Relaxed structures from a DFT study of La on Si's site in a stack of amorphous SiO2 between Mo(110) electrodes with 1.8 more O per nm²

They can include metastable forms and reference structures, such as a clean host or a free molecule. Learned potentials proposed many of the starting structures, and made any amorphous part.

A periodic cell (LaMo80O88Si41), relaxed in HSE06:
210
Lattice="10.3305 0 0 -0.961 10.8722 0 0.6395 -0.0669 28.3016" pbc="T T T"
Mo 0.224 2.506 0.038
Mo 0.126 5.224 0.015
Mo 2.944 1.811 0.122
Mo 8.001 3.172 0.076
Mo 5.319 3.851 0.095
Mo 2.755 4.358 0.088
Mo 7.739 5.956 0.126
Mo 5.082 6.522 0.077
Mo 2.444 7.238 0.074
Mo -0.089 7.848 0.148
Mo 7.337 8.622 0.097
Mo -0.47 10.73 0.064
Mo 8.135 0.512 0.15
Mo 2.085 9.928 0.217
Mo 4.362 0.045 2.168
Mo 9.34 1.438 2.207
Mo 6.699 2.154 2.235
Mo 4.114 2.784 2.242
Mo 1.419 3.48 2.213
Mo 9.112 4.158 2.231
Mo 6.484 4.843 2.225
Mo 3.846 5.527 2.193
Mo 8.865 6.86 2.208
Mo 6.197 7.576 2.188
Mo 3.594 8.226 2.247
Mo 0.949 8.924 2.243
Mo 8.647 9.586 2.196
Mo 5.989 10.319 2.204
Mo 1.638 0.781 2.27
Mo 1.191 6.177 2.257
Mo 8.148 0.434 4.429
Mo 5.523 1.106 4.444
Mo 2.861 1.768 4.429
Mo 7.93 3.14 4.417
Mo 5.266 3.825 4.439
Mo 2.633 4.492 4.434
Mo 7.661 5.868 4.421
Mo 5.013 6.546 4.435
Mo 2.393 7.222 4.428
Mo -0.253 7.905 4.444
Mo 7.414 8.596 4.425
Mo 4.786 9.258 4.423
Mo -0.514 10.639 4.441
Mo 0.201 2.486 4.466
Mo -0.019 5.199 4.454
Mo 2.146 9.948 4.459
Mo 4.308 0.065 6.601
Mo 1.394 3.482 6.647
Mo 6.45 4.822 6.621
Mo 3.778 5.549 6.628
Mo 8.827 6.906 6.64
Mo 6.208 7.572 6.591
Mo 0.96 8.926 6.603
Mo 1.63 0.777 6.675
Mo 9.33 1.459 6.693
Mo 6.673 2.118 6.685
Mo 4.034 2.794 6.673
Mo 9.065 4.178 6.667
Mo 1.164 6.187 6.685
Mo 3.58 8.232 6.662
Mo 8.63 9.611 6.686
Mo 5.986 10.268 6.687
Mo 2.904 1.685 8.715
Mo 7.617 5.989 8.717
Mo 5.061 6.511 8.715
Mo 4.779 9.359 8.719
Mo 2.136 9.972 8.744
Mo 8.168 0.531 8.823
Mo 5.553 1.115 8.821
Mo 0.131 2.635 8.814
Mo 7.831 3.092 8.85
Mo 5.122 3.969 8.798
Mo -0.108 5.151 8.762
Mo -0.292 7.923 8.795
Mo -0.487 10.415 8.828
Mo 2.546 4.407 8.91
Mo 2.432 7.322 8.883
Mo 7.281 8.559 8.983
O 1.762 2.749 9.92
O 9.24 6.354 10.203
O 6.117 2.893 10.329
O 9.573 0.322 10.353
O 4.044 6.943 10.499
Si 4.093 5.329 10.843
Si 1.097 8.69 10.784
O 7.002 8.556 10.852
O 2.505 4.963 11.153
O 1.692 9.91 11.68
Si 6.221 3.597 11.841
Si 9.633 6.545 11.824
O 0.396 7.735 11.905
Si 9.594 0.35 11.999
O 5.114 4.767 11.99
O 7.825 3.952 12.085
O 0.057 5.185 12.247
O 0.68 0.94 12.39
Si 7.452 8.474 12.409
O 8.434 1.337 12.478
Si 1.629 4.823 12.582
O 8.305 7.084 12.595
O 8.421 9.756 12.631
O 3.923 9.978 12.926
O 1.727 3.261 12.983
O 6.257 2.53 13.069
Si 2.34 10.283 13.129
Si 7.912 2.683 13.196
O 6.178 8.575 13.39
O 2.961 0.963 13.492
Si 1.539 1.75 13.489
O 2.304 5.785 13.603
Si 4.903 9.329 14.055
O 1.765 9.388 14.341
O 8.735 2.962 14.533
O 0.732 1.753 14.893
O 4.041 8.333 14.982
O 5.331 10.587 14.953
O 4.604 4.441 15.325
Si 10.053 2.89 15.558
Si 2.538 8.655 15.588
O 6.171 2.272 15.651
O 0.487 4.252 15.679
La 2.505 5.282 15.785
Si 6.426 0.764 16.137
O 1.864 7.374 16.178
Si 5.493 3.599 16.285
O 7.93 0.558 16.629
O 2.721 9.74 16.795
O 6.747 4.409 16.998
O 9.595 2.414 17.065
O 5.393 6.683 17.266
O 5.502 0.607 17.453
O 4.537 3.093 17.549
Si 8.686 1.324 17.816
Si 6.647 5.74 17.869
O 0.395 9.958 17.885
O 8.13 6.372 18.076
Si 1.954 10.27 18.088
O 3.1 1.001 18.278
Si 4.567 1.658 18.267
O 9.441 0.164 18.591
Si 4.653 6.673 18.736
O 3.094 6.146 18.814
O 7.694 1.909 18.985
Si 9.614 10.047 19.032
O 0.361 6.457 19.084
Si 9.135 6.948 19.218
O 5.813 5.648 19.32
O 4.79 8.143 19.35
O 9.062 8.554 19.266
O 2.424 9.607 19.497
O 5.192 1.729 19.763
Si 1.791 6.245 19.838
Si 6.701 1.252 20.096
O 5.84 10.5 20.097
O -0.104 10.728 20.367
O 8.521 6.466 20.642
Si 5.329 9.054 20.566
O 1.682 4.873 20.695
O 2.113 7.431 20.875
Si 2.506 8.999 20.985
O 6.576 8.293 21.254
O 4.027 9.187 21.538
O 7.023 1.751 21.599
Si 7.446 7.002 21.705
Si 0.096 10.472 21.935
O 1.479 9.641 22.061
Si 1.46 4.304 22.182
O 6.453 5.834 22.17
O 10.496 3.323 22.264
O 9.059 9.722 22.387
O 2.703 3.346 22.644
O 1.203 0.935 22.835
Si 7.47 1.585 23.121
O 8.216 7.408 23.071
O 9.042 1.249 23.198
O 1.351 5.533 23.245
Si 10.443 2.045 23.276
O 5.025 4.191 23.385
Si 5.852 5.541 23.619
Si 8.438 8.894 23.612
O 6.571 0.507 23.932
O 7.375 2.982 23.899
Si 3.675 3.52 23.912
O 4.906 6.709 24.165
O 7.099 9.365 24.401
O 9.66 8.894 24.675
O 4.399 9.133 24.735
O 4.067 2.233 24.811
O 0.369 2.608 24.776
O 6.974 5.323 24.788
Si 1.818 5.638 24.81
Si 5.715 10.088 24.899
O 2.989 4.535 24.967
O 2.49 7.127 25.057
Si 7.284 3.813 25.246
Si 4.056 7.611 25.18
O 0.5 5.127 25.674
Si 10.371 3.538 26.093
O 8.654 3.682 26.117
O 6.049 3.284 26.177
Si 9.714 8.95 26.241
Si 4.578 2.406 26.372
O 5.75 10.455 26.494
O 4.568 7.502 26.768
O 0.856 9.262 26.851
O 9.205 7.558 26.968
O 8.786 10.084 26.996
O 2.447 5.606 27.265
Mo 5.483 9.153 28.155
Mo 6.116 0.897 28.266

A periodic cell (Mo80O88Si42), relaxed in HSE06:
210
Lattice="10.3305 0 0 -0.961 10.8722 0 0.6395 -0.0669 28.3016" pbc="T T T"
Mo 0.206 2.437 0.031
Mo 8.142 0.448 0.148
Mo 2.94 1.738 0.125
Mo 7.98 3.082 0.072
Mo 5.294 3.772 0.086
Mo 2.739 4.306 0.092
Mo 5.081 6.446 0.065
Mo 2.416 7.172 0.072
Mo -0.132 7.761 0.101
Mo 7.367 8.542 0.075
Mo -0.471 10.673 0.08
Mo 7.715 5.863 0.151
Mo 2.069 9.841 0.187
Mo 9.344 1.374 2.208
Mo 6.71 2.09 2.224
Mo 4.124 2.716 2.238
Mo 1.423 3.424 2.208
Mo 9.126 4.096 2.23
Mo 6.495 4.782 2.214
Mo 3.85 5.462 2.185
Mo 1.191 6.124 2.245
Mo 8.883 6.795 2.209
Mo 6.204 7.512 2.173
Mo 3.605 8.154 2.226
Mo 0.967 8.864 2.23
Mo 8.657 9.508 2.183
Mo 5.994 10.243 2.192
Mo 3.407 10.852 2.157
Mo 1.643 0.714 2.262
Mo 8.163 0.363 4.407
Mo 5.534 1.035 4.428
Mo 2.88 1.706 4.406
Mo 7.932 3.081 4.422
Mo 5.279 3.763 4.424
Mo 2.643 4.431 4.426
Mo -0.001 5.131 4.449
Mo 7.677 5.803 4.427
Mo 5.031 6.48 4.436
Mo 2.405 7.15 4.43
Mo -0.247 7.83 4.447
Mo 7.437 8.524 4.42
Mo 4.808 9.183 4.406
Mo 2.161 9.87 4.438
Mo -0.493 10.57 4.43
Mo 0.219 2.421 4.462
Mo 4.355 0.027 6.55
Mo 6.71 2.05 6.63
Mo 4.039 2.752 6.64
Mo 1.439 3.413 6.638
Mo 6.439 4.778 6.642
Mo 3.806 5.459 6.637
Mo 6.222 7.489 6.614
Mo 0.941 8.843 6.608
Mo 1.663 0.71 6.659
Mo 9.364 1.389 6.677
Mo 9.083 4.121 6.694
Mo 1.199 6.111 6.704
Mo 8.856 6.845 6.66
Mo 3.599 8.151 6.673
Mo 8.626 9.546 6.658
Mo 6.02 10.188 6.654
Mo 5.541 0.999 8.676
Mo 2.947 1.636 8.718
Mo -0.092 5.037 8.732
Mo 4.785 9.278 8.729
Mo 2.184 9.88 8.697
Mo 8.181 0.533 8.801
Mo 7.862 3.007 8.791
Mo 5.226 3.859 8.762
Mo 7.578 5.966 8.821
Mo 5.013 6.461 8.773
Mo 2.465 7.226 8.813
Mo -0.232 7.977 8.784
Mo -0.442 10.439 8.836
Mo 0.183 2.563 8.851
Mo 7.397 8.464 8.886
Mo 2.708 4.342 8.95
O 1.846 2.716 9.947
O 9.768 0.732 10.323
O 9.156 5.975 10.302
O 6.725 3.905 10.364
O 4.016 7.077 10.576
Si 1.173 9.23 10.745
O 7.112 8.811 10.779
O 0.468 7.719 11.034
O 2.772 4.81 11.087
Si 3.943 5.899 11.656
Si 9.735 6.637 11.682
Si 6.63 4.311 11.93
Si 9.775 0.799 11.961
O 5.39 5.328 12.108
Si 7.633 8.824 12.289
O 1.363 9.769 12.26
O 0.902 1.235 12.448
O 8.172 4.71 12.439
O 0.402 5.559 12.443
O 8.829 1.998 12.491
Si 1.892 4.933 12.516
O 8.646 7.53 12.516
O 8.409 10.232 12.573
O 3.002 6.054 13.011
O 3.875 9.979 13.033
O 6.621 3.111 13.063
O 1.979 3.492 13.225
Si 8.262 3.274 13.294
O 6.343 8.791 13.293
Si 2.32 10.241 13.45
Si 1.719 1.928 13.638
O 3.003 0.945 13.824
Si 5.072 9.475 14.021
O 9.035 3.484 14.694
O 1.987 9.285 14.722
O 5.522 10.82 14.795
O 0.865 2.004 15.021
O 4.409 8.407 15.05
O 5.521 2.42 15.418
Si 10.305 3.187 15.707
O 3.709 4.462 15.666
O 2.346 6.783 15.708
Si 2.9 8.307 15.65
O 0.934 4.506 15.801
Si 6.317 1.083 15.901
Si 4.92 3.614 16.338
Si 2.352 5.237 16.265
O 7.806 1.435 16.373
O 6.219 4.499 16.813
O 2.83 8.955 17.138
O 5.538 0.567 17.217
O 9.774 2.716 17.188
O 5.165 6.815 17.4
Si 8.732 1.54 17.679
O 4.29 2.909 17.655
O 0.391 9.636 17.83
O 9.496 0.149 17.924
Si 6.337 5.721 17.861
O 3.152 0.601 18.082
O 7.888 6.18 18.09
Si 1.948 9.874 18.122
Si 4.534 1.409 18.179
Si 9.431 9.972 18.734
Si 4.435 6.671 18.879
O 8.671 8.555 18.912
O 7.826 1.756 19.035
O 2.865 6.274 19.013
O 0.136 6.579 19.139
Si 8.867 6.969 19.157
O 5.53 5.497 19.299
O 5.226 1.498 19.633
O 4.723 8.047 19.62
O 2.315 9.47 19.62
Si 1.53 6.306 19.974
Si 6.735 1.124 20.088
O 5.832 10.377 20.191
O -0.464 10.629 20.155
O 8.309 6.639 20.629
O 1.384 4.915 20.776
Si 5.197 9.021 20.796
O 1.848 7.427 21.095
Si 2.326 8.972 21.138
O 6.967 1.7 21.574
O 6.384 8.296 21.603
O 3.841 9.225 21.688
Si -0.182 10.508 21.75
Si 7.359 7.026 21.857
O 1.221 9.748 22.006
Si 1.252 4.353 22.282
O 6.472 5.762 22.257
O 8.84 9.745 22.321
O 10.249 3.425 22.367
O 0.962 1.032 22.528
O 2.499 3.358 22.663
Si 7.338 1.547 23.128
O 8.243 7.404 23.156
O 8.907 1.241 23.296
Si 10.292 2.066 23.261
O 4.867 4.171 23.298
O 1.228 5.553 23.37
Si 8.38 8.933 23.634
Si 5.746 5.462 23.651
O 6.452 0.44 23.905
O 7.182 2.96 23.853
Si 3.543 3.492 23.887
O 4.819 6.668 24.147
O 7.038 9.347 24.437
O 9.65 9.065 24.63
O 3.969 2.199 24.764
O 0.372 2.52 24.764
O 4.338 9.082 24.767
O 6.81 5.224 24.869
Si 1.756 5.603 24.929
Si 5.641 10.053 24.92
O 2.932 4.5 24.986
O 2.435 7.097 25.127
Si 4.013 7.558 25.214
Si 7.193 3.711 25.261
O 0.442 5.033 25.773
O 8.601 3.535 26.046
Si 10.321 3.411 26.107
O 5.995 3.106 26.189
Si 9.747 8.984 26.203
Si 4.46 2.33 26.344
O 5.696 10.439 26.498
O 4.574 7.422 26.773
O 0.886 9.267 26.841
O 9.255 7.564 26.864
O 8.797 10.068 26.998
O 2.429 5.535 27.242
Mo 5.473 9.095 28.172
Mo 6.123 0.838 28.269
Mo 0.733 5.073 28.293
